Relaxed surfaces of MgBi2Te4 (R-3m)

Miller indices refer to the conventional cell with roughly a = 4.3 Å, c = 40.8 Å. A slab's termination, or an adsorbate's site, needn't be the most stable one. Unless it was free, the lattice is the bulk crystal's, which may come from another functional.

A (0001) slab (2 Bi, 1 Mg and 4 Te atoms), relaxed in r2SCAN+rVV10:
7
Lattice="4.3468 0 0 -2.1734 3.7644 0 0 0 25.3372" pbc="T T F"
Te 0 0 7.252
Bi 0 2.51 8.955
Te 2.173 1.255 11.072
Mg 0 0 12.669
Te 0 2.51 14.265
Bi 2.173 1.255 16.382
Te 0 0 18.085
